Relaxed structures: In0.4375Ga0.5625As0.5625P0.4375/AlAs0.75P0.25 on GaAs(001)

Each layer is strained to the substrate's lattice, and an alloy is one quasirandom cell.

A superlattice of the two layers (Al24As32Ga15In9P16), relaxed in r2SCAN:
96
Lattice="7.9917 0 0 0 7.9917 0 0 0 34.252" pbc="T T T"
In 7.965 3.997 0.734
Ga 4.016 4.064 0.667
Ga 4.012 7.921 0.725
Ga 7.962 7.959 0.785
P 2.017 7.891 2.052
P 5.958 7.968 2.139
As 5.868 4.002 2.243
As 2.115 4.094 2.152
Ga 5.915 1.916 3.549
In 2.073 1.932 3.567
Ga 2.008 6.06 3.559
Ga 5.982 6.06 3.583
P 0.006 6.03 4.829
As 7.883 1.98 4.948
As 3.99 6.034 5.055
As 4.103 1.968 5.192
In 7.951 4.087 6.444
Ga 4.039 4.043 6.527
In 0.005 7.917 6.509
Ga 3.988 7.951 6.576
P 2.088 7.97 7.937
As 2.071 4.006 7.957
As 5.925 4.125 8.089
As 5.905 7.878 8.055
In 2.02 1.931 9.524
In 5.984 1.98 9.568
In 2.05 6.048 9.568
Ga 5.945 6.035 9.621
P 7.897 6.108 10.944
P 0.017 1.86 11.057
P 4.095 6.021 11.102
As 3.989 1.986 11.229
In 7.966 4.017 12.365
Ga 4.037 4.093 12.487
Ga 7.958 7.942 12.459
Ga 4.026 7.907 12.564
P 1.968 7.859 13.804
As 2.062 4.127 13.874
P 6.021 7.968 13.907
As 5.946 4.009 13.985
In 2.004 1.944 15.258
Ga 5.993 1.93 15.293
Ga 1.95 6.052 15.338
Ga 6.041 6.055 15.342
As 3.998 6.026 16.725
P 7.988 6.011 16.727
As 4.086 1.979 16.803
As 7.907 1.995 16.802
Al 7.939 4.068 18.135
Al 7.98 7.933 18.134
Al 4.05 4.023 18.151
Al 4.009 7.977 18.182
As 1.998 4.018 19.523
P 5.995 4.036 19.537
As 1.99 7.976 19.563
As 6.003 7.961 19.575
Al 1.99 2.011 20.943
Al 6.002 2.051 20.882
Al 5.955 5.948 20.966
Al 2.041 5.986 21
As 4.018 2.009 22.327
As 7.968 2.01 22.343
P 4.014 5.985 22.358
As 7.977 5.984 22.357
Al 4.039 4.031 23.73
Al 4.045 7.957 23.719
Al 7.941 0.002 23.759
Al 7.947 3.996 23.771
As 2.005 3.999 25.115
P 5.985 4 25.117
As 2.006 7.988 25.121
P 5.984 7.987 25.121
Al 5.988 2.002 26.45
Al 2.001 2.008 26.533
Al 1.995 5.982 26.54
Al 5.994 5.989 26.457
As 4.019 2.019 27.909
As 7.966 2.011 27.921
As 4.02 5.969 27.913
As 7.965 5.978 27.925
Al 4.005 0.001 29.281
Al 7.98 7.988 29.324
Al 4.044 3.991 29.373
Al 7.938 3.997 29.382
As 2.022 7.983 30.706
As 5.966 7.99 30.716
As 2.001 3.997 30.764
P 5.985 3.992 30.772
Al 5.972 2.009 32.12
Al 5.938 5.977 32.117
Al 2.016 1.968 32.15
Al 2.054 6.015 32.173
As 7.981 1.879 33.508
P 4.021 6.003 33.534
As 7.968 6.089 33.472
As 4.003 1.987 33.587
